Relaxed structures: Sb(0001) on N-ended Ta2N(−12−11) (ε-Fe2N structure)

The metal film is strained to fit the substrate, and the learned potential PET-MAD placed it. DFT then relaxed the substrate's upper half and the film's two nearest planes, with the rest of the film rigid.

The strained film alone (42 Sb atoms), relaxed in r2SCAN+rVV10:
42
Lattice="7.2167 0 0 2.8489 14.1494 0 0 0 30.3895" pbc="T T F"
Sb 5.143 2.158 15.338
Sb 1.647 0.135 15.36
Sb 1.428 4.182 15.354
Sb 4.928 6.21 15.372
Sb 8.43 8.234 15.395
Sb 4.701 10.242 15.405
Sb 8.221 12.236 15.41
Sb 6.476 0.191 16.947
Sb 2.766 2.204 16.948
Sb 6.256 4.211 16.948
Sb 2.543 6.236 16.969
Sb 6.042 8.258 16.991
Sb 2.333 10.268 17.028
Sb 5.82 12.32 16.982
Sb 4.159 0.358 19.693
Sb 7.659 2.379 19.693
Sb 3.942 4.4 19.693
Sb 7.442 6.422 19.693
Sb 3.725 8.443 19.693
Sb 7.225 10.464 19.693
Sb 3.508 12.486 19.693
Sb 1.753 0.358 21.203
Sb 5.253 2.379 21.203
Sb 1.536 4.4 21.203
Sb 5.036 6.422 21.203
Sb 8.536 8.443 21.203
Sb 4.819 10.464 21.203
Sb 8.319 12.486 21.203
Sb 6.564 0.358 23.474
Sb 2.848 2.379 23.474
Sb 6.347 4.4 23.474
Sb 2.631 6.422 23.474
Sb 6.13 8.443 23.474
Sb 2.414 10.464 23.474
Sb 5.913 12.486 23.474
Sb 4.159 0.358 24.985
Sb 7.659 2.379 24.985
Sb 3.942 4.4 24.985
Sb 7.442 6.422 24.985
Sb 3.725 8.443 24.985
Sb 7.225 10.464 24.985
Sb 3.508 12.486 24.985

The substrate's slab alone (24 N and 48 Ta atoms), relaxed in r2SCAN+rVV10:
72
Lattice="7.2167 0 0 2.8489 14.1494 0 0 0 30.3895" pbc="T T F"
N 7.007 1.796 5.5
N 3.145 6.513 5.501
N 8.431 8.871 5.5
N 4.569 13.588 5.501
Ta 7.266 3.865 5.649
Ta 5.224 6.359 5.649
Ta 8.691 10.94 5.649
Ta 6.649 13.434 5.649
Ta 1.958 1.602 5.676
Ta 3.382 8.676 5.676
Ta 4.875 1.981 5.88
Ta 2.906 4.387 5.88
Ta 6.299 9.056 5.88
Ta 4.33 11.462 5.88
Ta 8.278 6.776 5.95
Ta 9.702 13.851 5.95
N 6.759 5.533 6.813
N 8.183 12.608 6.813
Ta 7.16 1.908 7.843
Ta 5.253 4.3 7.81
Ta 3.284 6.641 7.844
Ta 8.584 8.983 7.843
Ta 6.677 11.374 7.81
Ta 4.708 13.716 7.844
N 5.013 2.166 7.97
N 3.113 4.486 7.971
N 6.437 9.24 7.97
N 4.537 11.561 7.971
Ta 4.836 0.018 8.198
Ta 2.894 2.368 8.208
Ta 0.973 4.736 8.197
Ta 6.26 7.093 8.198
Ta 4.318 9.442 8.208
Ta 2.398 11.811 8.197
N 1.424 1.166 9.18
N 2.849 8.241 9.18
Ta 5.22 2.312 10.129
Ta 3.297 4.66 10.129
Ta 6.644 9.386 10.129
Ta 4.721 11.734 10.129
Ta 8.61 7.049 10.199
Ta 10.035 14.123 10.199
N 5.065 0.176 10.375
N 1.173 4.93 10.375
N 6.489 7.251 10.375
N 2.597 12.005 10.375
Ta 2.927 0.447 10.511
Ta 1.016 2.781 10.511
Ta 6.257 5.122 10.54
Ta 4.351 7.522 10.511
Ta 2.441 9.855 10.511
Ta 7.681 12.197 10.54
N 4.735 3.876 11.488
N 6.159 10.951 11.488
Ta 3.233 2.647 12.396
Ta 4.658 9.722 12.396
Ta 5.227 0.345 12.538
Ta 1.371 5.056 12.537
Ta 6.652 7.42 12.538
Ta 2.795 12.131 12.537
Ta 6.292 3.037 12.612
Ta 4.219 5.569 12.612
Ta 7.717 10.111 12.612
Ta 5.644 12.644 12.612
N 3.087 0.566 12.834
Ta 0.91 0.745 12.797
N 1.164 2.914 12.834
N 4.511 7.641 12.834
Ta 2.334 7.819 12.797
N 2.589 9.989 12.834
N 8.124 6.651 13.644
N 9.549 13.726 13.644

The strained film alone (42 Sb atoms), relaxed in r2SCAN+rVV10:
42
Lattice="7.2167 0 0 2.8489 14.1494 0 0 0 30.3895" pbc="T T F"
Sb 0.894 1.492 15.132
Sb 4.394 3.513 15.132
Sb 7.894 5.534 15.132
Sb 4.177 7.555 15.133
Sb 7.677 9.577 15.133
Sb 3.96 11.598 15.133
Sb 7.46 13.62 15.133
Sb 5.724 1.533 16.725
Sb 2.008 3.554 16.726
Sb 5.507 5.575 16.726
Sb 1.791 7.597 16.725
Sb 5.29 9.618 16.725
Sb 8.79 11.639 16.725
Sb 5.074 13.661 16.726
Sb 3.425 1.75 19.547
Sb 6.925 3.772 19.547
Sb 3.208 5.793 19.547
Sb 6.708 7.814 19.547
Sb 2.991 9.836 19.547
Sb 6.491 11.857 19.547
Sb 9.991 13.878 19.547
Sb 1.02 1.75 21.057
Sb 4.519 3.772 21.057
Sb 8.019 5.793 21.057
Sb 4.302 7.814 21.057
Sb 7.802 9.836 21.057
Sb 4.085 11.857 21.057
Sb 7.585 13.878 21.057
Sb 5.831 1.75 23.328
Sb 2.114 3.772 23.328
Sb 5.614 5.793 23.328
Sb 1.897 7.814 23.328
Sb 5.397 9.836 23.328
Sb 8.896 11.857 23.328
Sb 5.18 13.878 23.328
Sb 3.425 1.75 24.838
Sb 6.925 3.772 24.838
Sb 3.208 5.793 24.838
Sb 6.708 7.814 24.838
Sb 2.991 9.836 24.838
Sb 6.491 11.857 24.838
Sb 9.991 13.878 24.838
